Relaxed point defects in Sr2SmSbO6 (P21/c)

Each is one defect in a periodic cell, named by the atoms that it adds and removes. Nearby atoms may have rearranged, and its site needn't be the most stable one. Unless it was free, the lattice is the bulk crystal's, which may come from another functional.

One O vacancy (O47Sb8Sm8Sr16), relaxed in r2SCAN:
79
Lattice="-11.7174 0 -0.0032 -5.8136 5.9485 8.331 11.6271 0 -16.6621" pbc="T T T"
O -0.613 0.162 -14.4
O 5.28 0.195 -14.385
O 1.519 1.154 -12.869
O 7.39 1.145 -12.813
Sm -3 2.976 -12.476
Sm 2.881 2.962 -12.469
O -1.149 1.639 -12.094
O 4.695 1.593 -12.01
Sr -2.881 0.24 -10.407
Sr 2.94 0.206 -10.388
Sr -0.108 3.242 -10.392
Sr 5.754 3.25 -10.403
O -3.469 2.796 -10.237
O 2.366 2.777 -10.226
O 3.983 4.578 -8.766
O 4.502 1.809 -8.675
O -1.347 1.862 -8.659
O -1.898 4.611 -8.678
Sm 5.807 0.063 -8.356
Sm -0.017 0.018 -8.332
Sb -2.974 2.961 -8.315
Sb 2.879 2.988 -8.321
Sm -5.913 5.936 -8.307
O -4.602 4.062 -7.984
O 1.284 4.156 -7.979
O -4.025 1.283 -7.936
O 1.819 1.364 -7.892
O -2.497 3.108 -6.387
O 3.421 3.17 -6.422
Sr 0.011 2.749 -6.257
Sr -3.021 5.739 -6.269
Sr 2.803 5.738 -6.252
Sr -5.832 2.735 -6.209
O -6.315 0.09 -6.111
O -0.488 0.141 -6.083
O -4.772 4.342 -4.585
O 1.078 4.332 -4.593
O -4.281 1.14 -4.483
O 1.562 1.16 -4.528
Sb -0.011 0.005 -4.152
Sm 2.904 2.99 -4.174
Sb -5.875 5.945 -4.154
Sm -2.976 3 -4.139
Sb -0.01 5.945 -4.139
O -6.973 1.635 -3.839
O -1.156 1.613 -3.811
O -7.456 4.799 -3.785
O -1.59 4.783 -3.778
Sr -0.073 3.135 -2.154
O 0.539 5.712 -2.215
O -5.339 5.791 -2.245
Sr -2.911 0.244 -2.064
Sr -8.751 0.294 -2.034
O -9.306 2.772 -1.995
Sr -6.003 3.206 -2.033
O -3.444 2.858 -1.902
O -7.572 4.619 -0.457
O -1.364 1.792 -0.372
O -1.724 4.552 -0.367
O -7.32 1.86 -0.28
Sm -5.911 0.052 0.026
Sb -2.911 2.976 0.018
Sb -8.93 3.104 0.038
O -4.07 1.388 0.397
O -4.444 4.18 0.4
O -9.968 1.322 0.457
O -2.399 3.099 1.946
O -8.246 3.207 2.018
Sr -5.819 2.793 2.071
Sr -2.957 5.709 2.116
Sr -11.656 2.673 2.181
Sr -8.739 5.777 2.194
O -10.592 4.312 3.834
O -4.731 4.322 3.809
Sb -11.694 5.945 4.176
O -13.3 4.82 4.52
O -7.418 4.812 4.555
O -11.237 5.831 6.116
O -5.33 5.832 6.105
